Relaxed structures: Nb8Ni

Films of Nb8Ni with (100) faces were cut to different thicknesses. Each has the bulk's composition, and bare surfaces. The in-plane lattice was held at the bulk's, and all atoms relaxed.

Nb8Ni (I4/mmm), relaxed in r2SCAN+rVV10:
{"group": "I4/mmm", "cell": {"a": 9.609, "c": 3.328}, "sites": [["Nb", "8h", 0.1623, 0.1623, 0.5], ["Nb", "8i", 0, 0.3288, 0], ["Ni", "2a", 0, 0, 0]]}

The (100) surface of Nb8Ni (I4/mmm), 4.8 Å film, relaxed in r2SCAN:
9
Lattice="9.6363 0 0 0 3.3372 0 0 0 16.2723" pbc="T T F"
Nb 0 0 6.725
Nb 3.327 0 6.752
Nb 6.31 0 6.752
Nb 1.678 1.669 8.136
Ni 4.818 1.669 8.136
Nb 7.959 1.669 8.136
Nb 0 0 9.547
Nb 3.327 0 9.521
Nb 6.31 0 9.521

The (100) surface of Nb8Ni (I4/mmm), 4.8 Å film, relaxed in PBEsol:
9
Lattice="9.563 0 0 0 3.3011 0 0 0 16.2723" pbc="T T F"
Nb 0 0 6.732
Nb 3.305 0 6.745
Nb 6.258 0 6.745
Nb 1.674 1.651 8.136
Ni 4.781 1.651 8.136
Nb 7.889 1.651 8.136
Nb 0 0 9.54
Nb 3.305 0 9.528
Nb 6.258 0 9.528

The (100) surface of Nb8Ni (I4/mmm), 4.8 Å film, relaxed in r2SCAN+rVV10:
9
Lattice="9.6089 0 0 0 3.3282 0 0 0 16.2723" pbc="T T F"
Nb 0 0 6.726
Nb 3.32 0 6.745
Nb 6.289 0 6.745
Nb 1.678 1.664 8.136
Ni 4.804 1.664 8.136
Nb 7.931 1.664 8.136
Nb 0 0 9.547
Nb 3.32 0 9.527
Nb 6.289 0 9.527

The (100) surface of Nb8Ni (I4/mmm), 9.6 Å film, relaxed in r2SCAN:
18
Lattice="9.6363 0 0 0 3.3372 0 0 0 21.0537" pbc="T T F"
Nb 0 0 6.629
Nb 3.639 0 6.664
Nb 5.997 0 6.664
Nb 1.699 1.669 8.022
Nb 7.937 1.669 8.022
Ni 4.818 1.669 8.419
Nb 0 0 9.644
Nb 3.239 0 9.715
Nb 6.398 0 9.715
Nb 1.58 1.669 11.338
Nb 8.057 1.669 11.338
Nb 4.818 1.669 11.41
Ni 0 0 12.634
Nb 3.119 0 13.032
Nb 6.517 0 13.032
Nb 1.179 1.669 14.389
Nb 4.818 1.669 14.425
Nb 8.457 1.669 14.389

The (100) surface of Nb8Ni (I4/mmm), 9.6 Å film, relaxed in PBEsol:
18
Lattice="9.563 0 0 0 3.3011 0 0 0 21.0537" pbc="T T F"
Nb 0 0 6.64
Nb 3.586 0 6.694
Nb 5.976 0 6.694
Nb 1.677 1.651 8.044
Nb 7.886 1.651 8.044
Ni 4.781 1.651 8.428
Nb 0 0 9.651
Nb 3.21 0 9.721
Nb 6.353 0 9.721
Nb 1.571 1.651 11.333
Nb 7.992 1.651 11.333
Nb 4.781 1.651 11.403
Ni 0 0 12.626
Nb 3.105 0 13.01
Nb 6.458 0 13.01
Nb 1.195 1.651 14.36
Nb 4.781 1.651 14.413
Nb 8.368 1.651 14.36

The (100) surface of Nb8Ni (I4/mmm), 9.6 Å film, relaxed in r2SCAN+rVV10:
18
Lattice="9.6089 0 0 0 3.3282 0 0 0 21.0537" pbc="T T F"
Nb 0 0 6.628
Nb 3.622 0 6.669
Nb 5.987 0 6.669
Nb 1.695 1.664 8.027
Nb 7.914 1.664 8.027
Ni 4.804 1.664 8.421
Nb 0 0 9.643
Nb 3.23 0 9.717
Nb 6.379 0 9.717
Nb 1.575 1.664 11.337
Nb 8.034 1.664 11.337
Nb 4.804 1.664 11.41
Ni 0 0 12.632
Nb 3.11 0 13.027
Nb 6.499 0 13.027
Nb 1.182 1.664 14.385
Nb 4.804 1.664 14.426
Nb 8.427 1.664 14.385

The (100) surface of Nb8Ni (I4/mmm), 14.3 Å film, relaxed in r2SCAN:
27
Lattice="9.6363 0 0 0 3.3372 0 0 0 25.8351" pbc="T T F"
Nb 0 0 6.627
Nb 3.641 0 6.628
Nb 5.995 0 6.628
Nb 1.684 1.669 8.015
Nb 7.953 1.669 8.015
Ni 4.818 1.669 8.355
Nb 0 0 9.686
Nb 3.239 0 9.665
Nb 6.397 0 9.665
Nb 1.566 1.669 11.334
Nb 4.818 1.669 11.31
Nb 8.071 1.669 11.334
Ni 0 0 12.918
Nb 3.134 0 12.918
Nb 6.502 0 12.918
Nb 1.566 1.669 14.501
Nb 4.818 1.669 14.526
Nb 8.071 1.669 14.501
Nb 0 0 16.149
Nb 3.239 0 16.17
Nb 6.397 0 16.17
Ni 4.818 1.669 17.48
Nb 1.684 1.669 17.82
Nb 7.953 1.669 17.82
Nb 0 0 19.208
Nb 3.641 0 19.208
Nb 5.995 0 19.208

The (100) surface of Nb8Ni (I4/mmm), 14.3 Å film, relaxed in PBEsol:
27
Lattice="9.563 0 0 0 3.3011 0 0 0 25.8351" pbc="T T F"
Nb 0 0 6.662
Nb 3.585 0 6.68
Nb 5.978 0 6.68
Nb 1.663 1.651 8.057
Nb 7.899 1.651 8.057
Ni 4.781 1.651 8.382
Nb 0 0 9.708
Nb 3.213 0 9.692
Nb 6.35 0 9.692
Nb 1.55 1.651 11.348
Nb 4.781 1.651 11.319
Nb 8.013 1.651 11.348
Ni 0 0 12.918
Nb 3.112 0 12.918
Nb 6.451 0 12.918
Nb 1.55 1.651 14.487
Nb 4.781 1.651 14.516
Nb 8.013 1.651 14.487
Nb 0 0 16.127
Nb 3.213 0 16.144
Nb 6.35 0 16.144
Ni 4.781 1.651 17.453
Nb 1.663 1.651 17.778
Nb 7.899 1.651 17.778
Nb 0 0 19.173
Nb 3.585 0 19.155
Nb 5.978 0 19.155

The (100) surface of Nb8Ni (I4/mmm), 14.3 Å film, relaxed in r2SCAN+rVV10:
27
Lattice="9.6089 0 0 0 3.3282 0 0 0 25.8351" pbc="T T F"
Nb 0 0 6.634
Nb 3.625 0 6.639
Nb 5.984 0 6.639
Nb 1.68 1.664 8.027
Nb 7.929 1.664 8.027
Ni 4.804 1.664 8.365
Nb 0 0 9.69
Nb 3.23 0 9.674
Nb 6.379 0 9.674
Nb 1.559 1.664 11.34
Nb 4.804 1.664 11.314
Nb 8.05 1.664 11.34
Ni 0 0 12.918
Nb 3.125 0 12.918
Nb 6.484 0 12.918
Nb 1.559 1.664 14.496
Nb 4.804 1.664 14.521
Nb 8.05 1.664 14.496
Nb 0 0 16.145
Nb 3.23 0 16.161
Nb 6.379 0 16.161
Ni 4.804 1.664 17.47
Nb 1.68 1.664 17.808
Nb 7.929 1.664 17.808
Nb 0 0 19.202
Nb 3.625 0 19.196
Nb 5.984 0 19.196

The (100) surface of Nb8Ni (I4/mmm), 19.1 Å film, relaxed in r2SCAN:
36
Lattice="9.6363 0 0 0 3.3372 0 0 0 30.6166" pbc="T T F"
Nb 0 0 6.604
Nb 3.647 0 6.607
Nb 5.989 0 6.607
Nb 1.68 1.669 7.993
Nb 7.956 1.669 7.993
Ni 4.818 1.669 8.348
Nb 0 0 9.662
Nb 3.242 0 9.651
Nb 6.395 0 9.651
Nb 1.573 1.669 11.302
Nb 4.818 1.669 11.314
Nb 8.064 1.669 11.302
Ni 0 0 12.863
Nb 3.15 0 12.909
Nb 6.487 0 12.909
Nb 1.564 1.669 14.444
Nb 8.073 1.669 14.444
Nb 4.818 1.669 14.573
Nb 0 0 16.044
Nb 3.255 0 16.173
Nb 6.382 0 16.173
Nb 1.668 1.669 17.707
Nb 7.968 1.669 17.707
Ni 4.818 1.669 17.753
Nb 0 0 19.303
Nb 3.246 0 19.315
Nb 6.391 0 19.315
Nb 1.577 1.669 20.966
Nb 4.818 1.669 20.954
Nb 8.06 1.669 20.966
Ni 0 0 22.268
Nb 3.138 0 22.624
Nb 6.498 0 22.624
Nb 1.171 1.669 24.01
Nb 4.818 1.669 24.013
Nb 8.465 1.669 24.01

The (100) surface of Nb8Ni (I4/mmm), 19.1 Å film, relaxed in PBEsol:
36
Lattice="9.563 0 0 0 3.3011 0 0 0 30.6166" pbc="T T F"
Nb 0 0 6.658
Nb 3.592 0 6.678
Nb 5.971 0 6.678
Nb 1.66 1.651 8.052
Nb 7.903 1.651 8.052
Ni 4.781 1.651 8.394
Nb 0 0 9.705
Nb 3.215 0 9.695
Nb 6.348 0 9.695
Nb 1.559 1.651 11.334
Nb 4.781 1.651 11.341
Nb 8.004 1.651 11.334
Ni 0 0 12.881
Nb 3.127 0 12.926
Nb 6.436 0 12.926
Nb 1.551 1.651 14.452
Nb 8.012 1.651 14.452
Nb 4.781 1.651 14.573
Nb 0 0 16.043
Nb 3.231 0 16.164
Nb 6.332 0 16.164
Nb 1.654 1.651 17.69
Ni 4.781 1.651 17.736
Nb 7.909 1.651 17.69
Nb 0 0 19.276
Nb 3.222 0 19.283
Nb 6.341 0 19.283
Nb 1.567 1.651 20.922
Nb 4.781 1.651 20.911
Nb 7.996 1.651 20.922
Ni 0 0 22.223
Nb 3.121 0 22.565
Nb 6.442 0 22.565
Nb 1.19 1.651 23.938
Nb 8.373 1.651 23.938
Nb 4.781 1.651 23.958

The (100) surface of Nb8Ni (I4/mmm), 19.1 Å film, relaxed in r2SCAN+rVV10:
36
Lattice="9.6089 0 0 0 3.3282 0 0 0 30.6166" pbc="T T F"
Nb 0 0 6.616
Nb 3.629 0 6.624
Nb 5.98 0 6.624
Nb 1.677 1.664 8.01
Nb 7.932 1.664 8.01
Ni 4.804 1.664 8.362
Nb 0 0 9.674
Nb 3.232 0 9.665
Nb 6.377 0 9.665
Nb 1.566 1.664 11.314
Nb 4.804 1.664 11.323
Nb 8.043 1.664 11.314
Ni 0 0 12.869
Nb 3.142 0 12.916
Nb 6.467 0 12.916
Nb 1.558 1.664 14.445
Nb 8.051 1.664 14.445
Nb 4.804 1.664 14.575
Nb 0 0 16.042
Nb 3.246 0 16.171
Nb 6.363 0 16.171
Nb 1.663 1.664 17.701
Ni 4.804 1.664 17.748
Nb 7.946 1.664 17.701
Nb 0 0 19.294
Nb 3.239 0 19.302
Nb 6.37 0 19.302
Nb 4.804 1.664 20.943
Nb 1.572 1.664 20.951
Nb 8.037 1.664 20.951
Ni 0 0 22.254
Nb 3.128 0 22.606
Nb 6.481 0 22.606
Nb 1.175 1.664 23.992
Nb 4.804 1.664 24
Nb 8.434 1.664 23.992
